Relaxed structures from a DFT study of a vacancy of O next to a vacancy of O in SiO2 (P3221)

They can include metastable forms, forms that only their symmetry keeps from distorting, and reference structures, such as a clean host or a free molecule. Many lattices were held, and may come from another functional. Learned potentials proposed many of the starting structures, and made any amorphous part.

A supercell with the defect (94 O and 48 Si atoms, charge +1, net moment 1 μB), relaxed in HSE06:
142
Lattice="-12.2981 4.2602 0 -2.4596 -12.7805 0 7.3788 4.2602 10.8321" pbc="T T T"
Si -8.529 -6.236 0
Si -10.97 -2.031 0.003
Si -1.102 -2.025 0.023
Si -8.471 2.215 0.001
O -2.169 -6.257 0.382
O -11.96 2.696 0.532
O -4.594 -10.273 0.586
O -7.067 -6.018 0.64
O -12.026 -5.895 0.645
O -4.466 -1.955 0.595
O -9.497 -1.821 0.611
O -7.061 2.494 0.71
O -4.619 -6.806 1.123
O -9.548 1.716 1.112
O -2.142 -10.99 1.159
O -9.558 -6.654 1.167
O -11.997 -2.426 1.189
O -6.99 -2.447 1.169
O -4.576 1.801 1.199
O -1.92 -2.66 1.461
Si -1.223 -6.503 1.66
Si -10.968 2.136 1.701
Si -3.597 -10.71 1.776
Si -6.059 -6.525 1.79
Si -11.005 -6.369 1.81
Si -8.472 -2.241 1.784
Si -3.592 -2.274 1.889
Si -6.03 2.014 1.852
O 0.525 -3.426 2.255
O -6.599 -7.874 2.476
O -11.504 -7.752 2.467
O -1.656 -7.771 2.524
O -8.943 -3.61 2.48
O -6.504 0.614 2.489
O -1.657 0.706 2.46
O -1.394 -5.159 2.575
O -4 -3.643 2.586
Si -0.999 -3.634 2.679
O -3.54 -9.56 2.901
O -5.934 -5.383 2.924
O -8.459 -1.074 2.896
O 1.424 -1.053 2.879
O -3.505 -1.049 2.897
O -10.923 -5.23 2.956
O -5.984 3.128 3.012
Si -7.528 -8.491 3.642
Si -2.621 -8.455 3.622
Si -9.91 -4.176 3.643
Si -7.524 0.031 3.594
Si -2.612 0.113 3.605
Si -9.975 4.348 3.585
Si -5.052 -4.276 3.666
O -1.374 -3.008 4.079
O -5.986 -3.087 4.198
O -8.454 1.202 4.188
O 1.33 1.171 4.231
O -8.489 -7.372 4.278
O -3.585 -7.351 4.282
O -3.572 1.216 4.251
O -10.693 -2.976 4.384
O -9.074 3.685 4.744
O -1.708 -9.116 4.772
O -9.015 -4.879 4.784
O -6.688 -0.633 4.801
O -1.71 -0.534 4.774
O -4.136 3.7 4.819
O -4.187 -4.884 4.875
Si -1.283 -1.977 5.342
Si -8.532 -6.259 5.441
Si -6.207 -2.042 5.411
Si -8.57 2.292 5.374
Si -3.646 2.306 5.45
Si 1.271 2.279 5.4
Si -3.625 -6.272 5.48
Si 1.677 -6.291 5.727
O 0.204 -1.913 5.928
O 2.737 2.501 6.032
O -7.067 -6.036 6.074
O -2.147 -6.039 6.068
O -7.142 2.535 6.075
O -2.198 2.538 6.112
O -4.822 -1.79 6.185
O -7.333 -2.652 6.385
O -2.298 -2.494 6.467
O 2.682 -2.518 6.474
O 0.271 1.75 6.547
O -4.613 -6.791 6.647
O 0.358 -6.672 6.617
O -4.677 1.769 6.566
O -7.09 6.06 6.607
Si 1.227 -2.296 7.123
Si -6.084 -6.532 7.249
Si -1.12 -6.507 7.224
Si -8.739 -2.451 7.164
Si -3.7 -2.279 7.232
Si -6.136 1.992 7.213
Si -1.163 2.004 7.231
Si 3.724 1.993 7.199
O -1.604 -7.916 7.844
O 0.734 -3.646 7.842
O -6.683 0.606 7.814
O -1.718 0.627 7.848
O 3.222 0.594 7.814
O -4.125 -3.686 7.88
O -4.198 4.888 7.89
O 3.307 -8.053 8.064
O 3.743 -5.475 8.199
O 1.282 -1.118 8.226
O -6.015 -5.424 8.421
O -1.121 -5.401 8.403
O -3.542 -1.173 8.391
O -6.036 3.09 8.399
O -1 3.088 8.415
O 3.735 3.09 8.39
Si -7.637 -0.099 8.907
Si 2.27 -0.064 8.936
Si -0.176 -4.258 9.028
Si -2.617 -0.015 9.02
Si -5.078 4.202 9.042
Si -0.029 4.218 9.024
Si 2.207 -8.6 9.107
Si -5.042 -4.305 9.05
O 3.646 -3.287 9.559
O 1.321 -7.401 9.697
O -5.945 -3.162 9.72
O -1.099 -3.123 9.697
O -3.576 1.089 9.697
O 1.382 1.062 9.669
O -0.962 5.332 9.715
O -6.015 5.304 9.802
O 3.198 -0.758 10.059
O -6.691 -0.697 10.071
O 0.966 3.597 10.145
O -4.086 -4.943 10.178
O 0.783 -4.878 10.168
O -1.633 -0.602 10.152
O -4.095 3.607 10.167
O 5.412 3.472 10.38
Si 3.689 -2.151 10.696
Si 1.305 -6.245 10.828
Si -6.073 -1.985 10.809
Si 1.395 2.197 10.805
